Relaxed point defects in B3PAs2 (Cmc21)

Each is one defect in a periodic cell, named by the atoms that it adds and removes. Nearby atoms may have rearranged, and its site needn't be the most stable one. Unless it was free, the lattice is the bulk crystal's, which may come from another functional.

One interstitial H atom (As24B36HP12, charge +1), loosely relaxed in r2SCAN:
73
Lattice="4.9587 -8.5882 0 4.9587 8.5882 0 0 0 10.9587" pbc="T T T"
B 4.946 -1.945 0.005
B 3.526 0.934 0.04
B 4.975 3.739 0.003
B 3.369 -4.707 0.102
B 6.494 -4.682 0.099
B 1.578 -1.856 0.101
B 8.329 -1.895 0.103
B 6.602 0.963 0.084
H 3.075 1.976 0.573
P 4.929 -3.744 0.762
As 3.31 -0.956 0.793
As 6.606 -0.97 0.774
P 5.082 1.936 0.76
As 8.295 1.932 0.79
As 1.394 1.993 0.837
As 3.319 4.74 0.778
As 6.592 4.783 0.772
P 4.944 7.639 0.763
B 4.947 -3.721 2.756
B 4.972 1.988 2.751
B 6.538 4.746 2.849
B 4.95 7.714 2.756
B 3.365 -0.978 2.861
B 6.543 -0.987 2.851
B 1.548 1.886 2.89
B 8.327 1.882 2.869
B 3.37 4.731 2.854
P 4.936 -7.66 3.524
As 3.317 -4.75 3.516
As 6.579 -4.74 3.526
As 1.625 -1.892 3.516
P 4.952 -1.914 3.504
As 8.278 -1.903 3.513
As 3.316 0.976 3.497
As 6.593 0.962 3.52
P 4.958 3.801 3.499
B 4.948 -7.707 5.509
B 4.952 -1.973 5.494
B 4.957 3.748 5.49
B 3.37 -4.724 5.591
B 6.533 -4.722 5.601
B 1.579 -1.863 5.591
B 8.328 -1.87 5.59
B 3.369 1.007 5.585
B 6.543 0.996 5.593
P 4.95 -3.782 6.24
As 3.318 -0.952 6.243
As 6.592 -0.956 6.248
P 4.962 1.939 6.229
As 6.59 4.774 6.247
P 4.952 7.656 6.239
As 1.628 1.912 6.252
As 8.279 1.912 6.251
As 3.321 4.766 6.251
B 4.951 -3.729 8.23
B 4.972 1.996 8.22
B 4.955 7.708 8.226
B 3.372 -0.985 8.321
B 6.545 -0.989 8.323
B 1.581 1.881 8.336
B 8.334 1.883 8.323
B 3.374 4.736 8.331
B 6.542 4.744 8.324
P 4.951 -7.657 8.957
As 3.32 -4.755 8.984
As 6.582 -4.751 8.983
As 1.631 -1.891 8.985
P 4.954 -1.917 8.972
As 8.28 -1.904 8.985
As 3.337 0.971 8.955
As 6.606 0.964 8.973
P 4.962 3.802 8.971
B 4.93 -7.753 10.932

One interstitial H atom (As24B36HP12, charge -1), loosely relaxed in r2SCAN:
73
Lattice="4.9587 -8.5882 0 4.9587 8.5882 0 0 0 10.9587" pbc="T T T"
B 4.975 -2.006 0.016
B 4.977 3.723 0.016
B 3.391 -4.751 0.122
B 6.57 -4.744 0.076
B 1.606 -1.882 0.115
B 8.356 -1.88 0.109
B 3.411 0.96 0.097
B 6.562 0.976 0.106
As 1.681 1.886 0.697
P 4.984 -3.819 0.773
As 3.351 -0.977 0.785
As 6.609 -0.974 0.771
P 4.976 1.909 0.768
As 8.29 1.877 0.785
As 3.344 4.751 0.765
As 6.61 4.752 0.776
P 4.983 7.651 0.755
H 5.139 -5.8 2.024
B 6.058 -6.411 2.592
B 4.983 7.711 2.748
B 4.96 -3.702 2.767
B 4.943 1.954 2.767
B 3.394 4.734 2.848
B 3.404 -0.981 2.871
B 6.548 -1.001 2.852
B 8.262 1.829 2.875
B 6.549 4.727 2.856
P 4.913 -7.664 3.491
As 3.328 -4.776 3.508
As 6.594 -4.698 3.517
As 1.657 -1.903 3.506
P 4.952 -1.917 3.503
As 8.303 -1.901 3.501
As 6.561 0.945 3.518
As 3.294 0.951 3.526
P 4.964 3.773 3.493
B 4.983 -7.712 5.479
B 4.973 -1.994 5.491
B 4.975 3.725 5.487
B 3.387 -4.743 5.584
B 6.564 -4.743 5.587
B 1.604 -1.878 5.585
B 8.355 -1.878 5.581
B 3.425 0.961 5.587
B 6.557 0.98 5.589
P 4.975 -3.808 6.234
As 6.611 -0.971 6.247
As 1.671 1.886 6.235
P 4.981 1.915 6.244
As 8.302 1.891 6.245
As 3.347 4.755 6.243
As 6.609 4.756 6.248
P 4.98 7.651 6.229
As 3.348 -0.976 6.256
B 4.974 -3.749 8.224
B 4.982 1.974 8.228
B 4.98 7.699 8.222
B 3.393 -1.009 8.329
B 6.559 -1.005 8.324
B 1.6 1.864 8.315
B 8.349 1.859 8.322
B 3.399 4.726 8.319
B 6.561 4.723 8.329
P 4.972 -7.668 8.965
As 3.343 -4.778 8.994
As 6.613 -4.765 8.971
As 1.654 -1.911 8.995
P 4.975 -1.943 8.982
As 8.303 -1.912 8.986
As 3.347 0.946 8.981
As 6.609 0.949 8.989
P 4.976 3.783 8.98
B 4.976 -7.72 10.948

One interstitial H atom (As48B72HP24, atomic moments summing to 0.6 μB), loosely relaxed in r2SCAN:
145
Lattice="0 -11.451 5.4793 9.9174 5.7255 5.4793 -9.9174 5.7255 5.4793" pbc="T T T"
P -0.002 -0.933 0.744
B -0.009 -0.89 2.739
B 1.324 2.022 2.713
B -1.642 1.845 2.86
P -0.004 -4.789 3.486
As -1.645 -1.906 3.502
As 1.633 -1.898 3.5
P -0.064 0.905 3.507
As -3.363 0.956 3.507
As 3.327 0.969 3.495
B 0.004 -10.575 5.464
B 0.003 -4.85 5.479
B -4.961 -1.983 5.476
B 4.955 -1.98 5.476
B -0.01 0.873 5.488
B -4.959 3.738 5.476
B 4.959 3.744 5.476
B -1.588 -7.593 5.588
B 1.598 -7.595 5.562
B -3.372 -4.729 5.576
B 3.371 -4.727 5.578
B -1.59 -1.869 5.58
B 1.585 -1.866 5.578
B -6.55 0.999 5.577
B -3.382 0.992 5.584
B 3.369 0.998 5.569
B 6.543 0.996 5.575
B -8.331 3.86 5.577
B -1.591 3.861 5.583
B 1.591 3.869 5.594
B 8.328 3.86 5.577
As 1.679 -9.571 6.163
As -3.324 -6.686 6.24
P 0.006 -6.667 6.234
As 3.325 -6.685 6.238
P -4.959 -3.795 6.219
As -1.638 -3.826 6.24
As 1.636 -3.824 6.24
P 4.957 -3.793 6.223
As -6.598 -0.96 6.235
As -3.325 -0.964 6.242
As 3.318 -0.959 6.235
As 6.592 -0.961 6.241
P -0.003 -0.937 6.23
As -8.281 1.903 6.242
P -4.963 1.929 6.228
As -1.646 1.902 6.243
As 1.632 1.903 6.233
P 4.956 1.931 6.22
As 8.275 1.903 6.239
As -6.592 4.759 6.235
As -3.325 4.765 6.241
P -0.004 4.798 6.228
As 3.325 4.767 6.246
As 6.594 4.764 6.24
As -1.634 -9.553 6.252
H 0.353 -8.823 7.629
B 0.001 -6.571 8.235
B -4.957 -3.741 8.21
B 4.957 -3.736 8.216
B -0.004 -0.879 8.22
B -4.965 1.987 8.219
B 4.952 1.984 8.215
B -0.004 4.851 8.22
B -4.965 7.717 8.209
B 4.939 7.71 8.217
B -3.368 -6.722 8.319
B 3.388 -6.705 8.317
B 1.585 -3.852 8.318
B -1.596 -3.845 8.318
B -6.546 -0.993 8.312
B -3.374 -0.993 8.319
B 3.367 -0.992 8.315
B 6.545 -0.995 8.318
B -8.333 1.868 8.32
B -1.595 1.87 8.32
B 1.582 1.87 8.312
B 8.322 1.865 8.318
B -6.554 4.738 8.313
B -3.377 4.733 8.318
B 3.37 4.734 8.321
B 6.538 4.726 8.319
B -1.592 7.597 8.319
B 1.579 7.595 8.319
P -4.96 -7.654 8.962
As -1.635 -7.629 8.988
As 1.651 -7.558 9.007
P 4.966 -7.647 8.962
As -6.59 -4.765 8.962
As -3.321 -4.761 8.978
P -0.013 -4.766 8.969
As 3.324 -4.752 8.981
As 6.594 -4.759 8.979
As -8.279 -1.892 8.968
P -4.96 -1.926 8.96
As -1.643 -1.894 8.98
As 1.636 -1.897 8.98
P 4.957 -1.925 8.961
As 8.28 -1.898 8.984
P -0.004 0.938 8.962
As -6.598 0.964 8.979
As -3.328 0.965 8.979
As 3.317 0.965 8.976
As 6.592 0.96 8.977
P -4.963 3.803 8.964
As -1.641 3.829 8.978
As 1.635 3.828 8.976
P 4.955 3.795 8.964
As -3.33 6.689 8.978
P -0.007 6.664 8.966
As 3.31 6.692 8.979
B -0.001 -4.837 10.961
B -6.509 -4.749 11.033
B -4.955 -1.981 10.953
B 4.957 -1.982 10.954
B -0.003 0.883 10.954
B -0.003 6.609 10.958
B -3.362 -4.727 11.056
B 3.372 -4.727 11.059
B 6.547 -4.73 11.057
B -1.59 -1.864 11.057
B 1.586 -1.865 11.057
B -3.372 0.999 11.057
B 3.369 0.998 11.054
B -1.591 3.863 11.056
B 1.584 3.862 11.055
P -4.947 -3.796 11.696
As -1.635 -3.82 11.723
As 1.637 -3.822 11.721
P 4.959 -3.794 11.704
As -3.32 -0.959 11.719
As 3.319 -0.961 11.714
P -0.002 -0.932 11.7
As -1.64 1.906 11.717
As 1.634 1.903 11.715
P -0.004 4.795 11.702
B 0 -0.879 13.692
B -0.004 4.849 13.695
B -3.366 -0.991 13.797
B 3.372 -0.997 13.79
B -1.592 1.871 13.795
B 1.586 1.869 13.793
P -0.006 0.934 14.434
As -1.636 -1.897 14.458
As 1.636 -1.898 14.456
